Relaxed structures from a DFT study of a free-standing (001) film of 6 cation layers cut from antipolar orthorhombic (Pbca) ZrO2; indexed on a 10.1 × 5.3 × 5.1 Å cell, in-plane lattice relaxed, with areas as cut, bare

They can include metastable forms, forms that only their symmetry keeps from distorting, and reference structures, such as a clean host or a free molecule. Many lattices were held, and may come from another functional. Learned potentials proposed many of the starting structures, and made any amorphous part.

A film (48 O and 24 Zr atoms), relaxed in r2SCAN+rVV10 with the lattice free:
72
Lattice="5.2532 -0.0002 0 -0.0004 10.0196 0 0 0 29" pbc="T T F"
O 1.592 5.02 6.977
O 4.218 10.01 6.977
O 1.864 1.91 7.681
O 4.49 3.1 7.681
Zr 0.002 1.328 8.13
Zr 2.629 3.682 8.13
Zr 0.411 6.035 8.204
Zr 3.038 8.995 8.203
O 1.966 7.184 8.736
O 4.593 7.845 8.734
O 3.969 5.233 9.278
O 1.341 9.797 9.278
O 3.888 0.264 9.493
O 1.261 4.746 9.493
O 0.565 2.077 10.18
O 3.191 2.932 10.18
Zr 2.512 6.179 10.647
Zr 5.139 8.849 10.647
Zr 2.377 1.162 10.708
Zr 5.004 3.847 10.708
O 0.686 7.092 11.265
O 3.313 7.936 11.265
O 3.896 5.258 11.937
O 1.269 9.771 11.936
O 4.01 0.226 11.959
O 1.382 4.782 11.959
O 1.968 2.071 12.66
O 4.594 2.937 12.66
Zr 0.159 1.157 13.246
Zr 2.786 3.852 13.246
Zr 0.21 6.16 13.208
Zr 2.837 8.869 13.208
O 2.001 7.1 13.814
O 4.627 7.928 13.814
O 3.88 0.229 14.512
O 1.253 4.78 14.513
O 3.997 5.239 14.487
O 1.37 9.79 14.488
O 0.623 2.091 15.186
O 3.25 2.919 15.186
Zr 2.413 1.15 15.792
Zr 5.04 3.859 15.792
Zr 2.464 6.166 15.754
Zr 5.091 8.862 15.754
O 0.656 7.081 16.34
O 3.282 7.948 16.34
O 3.868 5.236 17.041
O 1.241 9.792 17.041
O 3.981 0.248 17.064
O 1.354 4.761 17.063
O 1.938 2.082 17.735
O 4.564 2.927 17.735
Zr 0.246 6.172 18.293
Zr 2.873 8.857 18.292
Zr 0.112 1.17 18.353
Zr 2.738 3.84 18.353
O 2.059 7.086 18.82
O 4.686 7.942 18.82
O 3.989 5.273 19.507
O 1.362 9.755 19.507
O 3.909 0.222 19.722
O 1.282 4.786 19.722
O 0.657 2.174 20.266
O 3.284 2.835 20.264
Zr 2.213 1.024 20.797
Zr 4.839 3.983 20.796
Zr 2.622 6.337 20.87
Zr 5.248 8.691 20.87
O 0.76 6.919 21.319
O 3.387 8.109 21.319
O 1.033 0.009 22.023
O 3.659 5 22.023
